Relaxed point defects in PdSe (P42/mbc)

Each is one defect in a periodic cell, named by the atoms that it adds and removes. Nearby atoms may have rearranged, and its site needn't be the most stable one. Unless it was free, the lattice is the bulk crystal's, which may come from another functional.

One interstitial C atom (CPd48Se48, charge +3, atomic moments summing to 0.9 μB), loosely relaxed in r2SCAN:
97
Lattice="0 11.6877 -7.0566 11.6877 0 -7.0566 -11.6877 0 -7.0566" pbc="T T T"
Pd -1.687 8.57 -17.605
Pd 1.486 11.109 -17.617
Se 3.773 7.101 -16.027
Se -2.083 10.443 -16.002
Se -1.128 6.971 -15.862
Pd 7.171 10.384 -15.857
Se -7.009 10.521 -15.856
Se 4.729 10.54 -15.875
Pd -1.342 4.526 -15.85
Se 1.102 4.693 -15.849
Pd 1.317 7.133 -15.848
Se -4.552 7.937 -15.669
Se 1.299 9.58 -15.674
Pd -4.545 10.396 -15.662
Pd 0.474 1.494 -14.118
Pd 2.669 4.131 -14.08
Pd -6.348 7.334 -14.093
Pd 5.32 7.37 -14.102
Pd -2.696 7.522 -14.096
Pd -8.611 10.043 -14.099
Pd 3.153 10.005 -14.1
Pd -0.513 10.163 -14.112
Se -1.324 2.065 -12.548
Se 4.472 3.707 -12.453
Se -4.554 7.923 -12.526
Se 7.135 7.917 -12.53
Se -10.449 9.606 -12.517
Se 1.293 9.592 -12.525
Pd -4.56 10.384 -12.527
Pd -1.345 4.525 -12.32
Se 1.098 4.69 -12.317
Se -1.132 6.973 -12.326
Pd 1.314 7.139 -12.332
Pd 7.155 10.375 -12.337
Se -7.019 10.509 -12.34
Se 4.714 10.55 -12.321
Pd 4.42 1.259 -12.196
Se -7.908 7.098 -12.16
Se 3.778 7.1 -12.166
Se -2.104 10.427 -12.231
Se 9.587 10.387 -12.161
Se 1.963 1.23 -12.142
Se -3.794 4.541 -12.121
Pd -1.515 0.51 -10.617
Pd 7.541 2.725 -10.605
Pd -7.338 5.305 -10.561
Pd 4.366 5.313 -10.562
Pd -4.376 6.396 -10.585
Pd 7.342 6.402 -10.56
Pd -1.68 8.593 -10.606
Pd -7.499 8.933 -10.568
Pd 4.208 8.938 -10.572
Pd 1.471 11.141 -10.595
Pd 1.591 3.078 -10.534
Pd -4.137 2.745 -10.438
Se 2.157 1.206 -8.986
Se -0.772 2.16 -8.975
Se 7.899 4.563 -8.977
Se -3.715 4.655 -8.954
Se 3.806 7.121 -8.978
Se -2.079 10.443 -9.03
Pd -7.265 1.276 -8.929
Pd 4.569 1.306 -8.875
Pd -1.214 4.617 -8.872
Se 6.991 1.131 -8.828
Se 1.223 4.792 -8.815
Se -1.088 7.059 -8.819
Pd 1.358 7.223 -8.817
Se -4.857 1.168 -8.652
Se 10.345 2.071 -8.645
Se -7.202 3.719 -8.641
Se 4.578 3.759 -8.623
Se -4.556 7.936 -8.629
Se 1.254 9.653 -8.637
Pd -2.721 2.686 -7.496
Pd 0.633 1.507 -7.067
Pd -0.555 10.196 -7.058
Pd 8.511 1.676 -7.027
C -4.554 2.132 -6.965
Pd -5.307 4.075 -6.989
Pd 2.725 4.148 -7.033
Pd 6.372 4.279 -7.019
Pd -2.694 7.514 -7.049
Se -1.243 2.095 -5.567
Se 4.564 3.745 -5.429
Se -4.849 1.176 -5.314
Pd -1.282 4.539 -5.289
Se 1.154 4.723 -5.279
Se -1.124 6.994 -5.26
Pd 1.321 7.16 -5.287
Se 6.983 1.14 -5.181
Pd 4.536 1.304 -5.18
Se 2.072 1.27 -5.084
Se -3.738 4.587 -5.045
Pd -1.61 0.562 -3.59
Pd 1.615 3.12 -3.512
Se 1.972 1.254 -1.96
